Relaxed structures: P63/mmc Li3P(10-10) on P63/mmc Na3P(0001)

2 cells of Li3P(10-10) on 3 of Na3P(0001), with [1-21-3] along [1-100]; the film is strained by +0.5% and −2.5% in the plane and +0.0% along its normal. The learned potential PET-MAD placed the film on the substrate, for up to three pairs of terminations. DFT then relaxed up to 6 Å on each side of the interface, with the rest of the substrate held and the rest of the film rigid, and the same atoms of each slab alone.

The interface (84 Li, 54 Na and 46 P atoms), relaxed in r2SCAN+rVV10:
184
Lattice="0 8.4854 0 -7.3486 -4.2427 0 0 0 64" pbc="T T F"
Na -4.898 -2.825 6.507
Na -7.347 1.418 6.507
Na -2.448 1.418 6.507
P -2.451 -1.414 7.925
P -4.901 2.829 7.925
P -0.002 2.829 7.925
Na -4.899 0 7.991
Na 0.001 0 7.991
Na -2.449 4.243 7.991
Na -4.906 -2.831 9.438
Na -2.457 1.411 9.438
Na -0.007 5.654 9.438
Na -2.461 -1.415 10.828
Na -4.911 2.828 10.828
Na -0.012 2.828 10.828
P -4.899 -2.829 12.302
Na -4.899 0 12.302
Na 0 0 12.302
P -2.449 1.414 12.302
Na -2.449 4.243 12.302
P 0 5.657 12.302
Na -2.449 -1.414 13.773
Na -4.899 2.829 13.773
Na 0 2.829 13.773
Na -4.899 -2.829 15.198
Na -2.449 1.414 15.198
Na 0 5.657 15.198
P -2.449 -1.414 16.669
Na -4.899 0 16.669
Na 0 0 16.669
P -4.899 2.829 16.669
P 0 2.829 16.669
Na -2.449 4.243 16.669
Na -4.899 -2.829 18.14
Na -2.449 1.414 18.14
Na 0 5.657 18.14
Na -2.449 -1.414 19.565
Na -4.899 2.829 19.565
Na 0 2.829 19.565
P -4.899 -2.829 21.036
Na -4.899 0 21.036
Na 0 0 21.036
P -2.449 1.414 21.036
Na -2.449 4.243 21.036
P 0 5.657 21.036
Na -2.449 -1.414 22.507
Na -4.899 2.829 22.507
Na 0 2.829 22.507
Na -4.899 -2.829 23.933
Na -2.449 1.414 23.933
Na 0 5.657 23.933
P -2.449 -1.414 25.404
Na -4.899 0 25.404
Na 0 0 25.404
P -4.899 2.829 25.404
P 0 2.829 25.404
Na -2.449 4.243 25.404
Na -2.496 1.494 26.845
Na -4.84 5.595 26.793
Na -0.001 5.615 26.923
Na -2.465 -1.165 28.248
Na -7.165 -1.656 28.329
Na -5.082 2.765 28.401
Na -2.391 4.19 29.038
P -4.839 5.532 29.565
P -2.481 1.446 29.706
P -0.007 5.645 29.888
Na -4.896 -0.068 30.08
Na 0 0.042 30.198
Na -2.557 6.456 30.986
Na -0.471 3.185 31.334
Na -4.329 3.046 31.358
Li -5.381 -2.673 31.946
Li -2.332 0.592 32.073
Li -7.254 2.18 32.376
P -0.095 0.549 33.235
P -3.805 -1.423 33.373
Li -5.126 0.625 33.498
Li -2.667 4.88 33.592
Li -1.355 2.545 33.85
Li -6.178 -1.596 34.424
P -3.758 2.669 34.409
Li -5.229 4.613 34.413
P -0.237 4.759 34.411
Li -1.343 7.029 34.444
Li -2.728 0.465 34.663
Li -5.836 1.874 35.603
Li -0.195 0.61 35.71
Li -3.832 -1.642 35.756
Li -2.067 3.832 35.805
P -5.708 -2.618 36.944
Li -6.885 -0.462 36.851
Li -3.285 1.644 36.933
P -2.02 -0.474 36.955
Li -4.472 3.78 36.983
Li -0.814 5.886 36.968
Li -4.483 -0.474 38.154
Li -0.809 1.647 38.154
P -5.71 1.658 38.162
Li -6.939 3.791 38.157
P -2.036 3.78 38.162
Li -3.264 5.912 38.157
Li -5.71 -2.583 39.371
Li -2.035 -0.461 39.371
Li -3.873 2.718 39.377
Li -0.199 4.84 39.377
P -3.873 -1.523 40.587
Li -5.101 0.61 40.591
P -0.198 0.598 40.587
Li -6.323 2.706 40.592
Li -1.427 2.731 40.591
Li -2.648 4.828 40.592
Li -6.32 -1.535 41.809
Li -2.646 0.586 41.809
P -3.873 2.719 41.816
P -0.199 4.84 41.816
Li -5.101 4.852 41.812
Li -1.427 6.973 41.812
Li -3.872 -1.522 43.025
Li -0.198 0.599 43.025
Li -5.711 1.658 43.031
Li -2.036 3.779 43.031
P -5.71 -2.584 44.242
Li -6.938 -0.451 44.245
P -2.036 -0.463 44.242
Li -3.264 1.671 44.245
Li -4.486 3.767 44.246
Li -0.811 5.888 44.246
Li -4.483 -0.474 45.463
Li -0.809 1.647 45.463
P -5.71 1.658 45.47
Li -6.939 3.791 45.466
P -2.036 3.78 45.47
Li -3.264 5.912 45.466
Li -5.71 -2.583 46.679
Li -2.035 -0.461 46.679
Li -3.873 2.718 46.685
Li -0.199 4.84 46.685
P -3.873 -1.523 47.895
Li -5.101 0.61 47.899
P -0.198 0.598 47.895
Li -6.323 2.706 47.9
Li -1.427 2.731 47.899
Li -2.648 4.828 47.9
Li -6.32 -1.535 49.117
Li -2.646 0.586 49.117
P -3.873 2.719 49.124
P -0.199 4.84 49.124
Li -5.101 4.852 49.12
Li -1.427 6.973 49.12
Li -3.872 -1.522 50.333
Li -0.198 0.599 50.333
Li -5.711 1.658 50.339
Li -2.036 3.779 50.339
P -5.71 -2.584 51.55
P -2.036 -0.463 51.55
Li -6.938 -0.451 51.553
Li -3.264 1.671 51.553
Li -4.486 3.767 51.554
Li -0.811 5.888 51.554
P -5.71 1.659 52.749
P -2.036 3.78 52.749
Li -4.484 -0.47 52.768
Li -0.81 1.652 52.768
Li -6.941 3.785 52.768
Li -3.266 5.906 52.768
Li -5.708 -2.587 53.988
Li -2.034 -0.466 53.988
Li -3.871 2.714 53.957
Li -0.196 4.835 53.957
Li -5.102 0.609 55.173
Li -6.322 2.707 55.177
Li -1.428 2.731 55.173
Li -2.648 4.829 55.177
P -3.873 -1.523 55.291
P -0.199 0.598 55.291
Li -6.351 -1.472 56.303
Li -2.677 0.65 56.303
Li -5.075 4.79 56.302
Li -1.401 6.911 56.302
P -3.871 2.722 56.375
P -0.196 4.843 56.375
Li -5.704 1.656 57.584
Li -2.03 3.777 57.584

The strained slab of P63/mmc Li3P(10-10) alone (84 Li and 28 P atoms), relaxed in r2SCAN+rVV10:
112
Lattice="0 8.4854 0 -7.3486 -4.2427 0 0 0 40.32" pbc="T T F"
Li -5.702 -2.611 7.431
Li -2.027 -0.49 7.431
P -3.866 -1.546 8.64
P -0.192 0.575 8.64
Li -5.066 0.525 8.714
Li -1.392 2.646 8.714
Li -6.347 2.746 8.714
Li -2.673 4.867 8.714
P -3.867 2.697 9.725
P -0.192 4.818 9.725
Li -6.313 -1.558 9.84
Li -2.638 0.563 9.84
Li -5.098 4.828 9.842
Li -1.424 6.949 9.842
Li -5.703 1.633 11.028
Li -2.029 3.755 11.028
Li -3.867 -1.55 11.057
Li -0.192 0.571 11.057
Li -6.934 -0.479 12.245
Li -3.26 1.642 12.245
Li -4.478 3.75 12.247
Li -0.804 5.872 12.247
P -5.705 -2.607 12.266
P -2.03 -0.486 12.266
Li -4.478 -0.497 13.459
P -5.706 1.635 13.466
Li -0.804 1.624 13.459
Li -6.934 3.768 13.462
P -2.031 3.757 13.466
Li -3.26 5.889 13.462
Li -5.705 -2.606 14.675
Li -2.031 -0.484 14.675
Li -3.869 2.695 14.681
Li -0.195 4.816 14.681
P -3.868 -1.546 15.892
Li -5.096 0.587 15.895
P -0.194 0.575 15.892
Li -6.318 2.683 15.897
Li -1.422 2.708 15.895
Li -2.644 4.805 15.897
Li -6.316 -1.558 17.113
Li -2.641 0.563 17.113
P -3.868 2.696 17.121
Li -5.097 4.829 17.116
P -0.194 4.817 17.121
Li -1.422 6.95 17.116
Li -3.868 -1.545 18.329
Li -0.193 0.576 18.329
Li -5.706 1.635 18.335
Li -2.032 3.756 18.335
P -5.705 -2.607 19.546
Li -6.933 -0.473 19.549
P -2.031 -0.486 19.546
Li -3.259 1.648 19.549
Li -4.481 3.744 19.551
Li -0.806 5.865 19.551
Li -4.478 -0.497 20.767
P -5.706 1.635 20.775
Li -0.804 1.624 20.767
Li -6.934 3.768 20.77
P -2.031 3.757 20.775
Li -3.26 5.889 20.77
Li -5.705 -2.606 21.983
Li -2.031 -0.484 21.983
Li -3.869 2.695 21.989
Li -0.195 4.816 21.989
P -3.868 -1.546 23.2
Li -5.096 0.587 23.203
P -0.194 0.575 23.2
Li -6.318 2.683 23.205
Li -1.422 2.708 23.203
Li -2.644 4.805 23.205
Li -6.316 -1.558 24.421
Li -2.641 0.563 24.421
P -3.868 2.696 24.429
Li -5.097 4.829 24.424
P -0.194 4.817 24.429
Li -1.422 6.95 24.424
Li -3.868 -1.545 25.638
Li -0.193 0.576 25.638
Li -5.706 1.635 25.644
Li -2.032 3.756 25.644
P -5.705 -2.607 26.854
Li -6.933 -0.473 26.857
P -2.031 -0.486 26.854
Li -3.259 1.648 26.857
Li -4.481 3.744 26.859
Li -0.806 5.865 26.859
Li -4.479 -0.493 28.072
P -5.705 1.636 28.053
Li -0.805 1.629 28.072
Li -6.936 3.762 28.072
P -2.031 3.757 28.053
Li -3.262 5.883 28.072
Li -5.704 -2.61 29.293
Li -2.029 -0.489 29.293
Li -3.866 2.691 29.262
Li -0.192 4.812 29.262
Li -5.098 0.586 30.477
Li -6.318 2.684 30.481
Li -1.423 2.708 30.477
Li -2.643 4.806 30.481
P -3.868 -1.546 30.596
P -0.194 0.575 30.596
Li -6.346 -1.494 31.607
Li -2.672 0.627 31.607
Li -5.071 4.767 31.607
Li -1.396 6.888 31.607
P -3.866 2.699 31.68
P -0.192 4.82 31.68
Li -5.7 1.633 32.889
Li -2.026 3.754 32.889
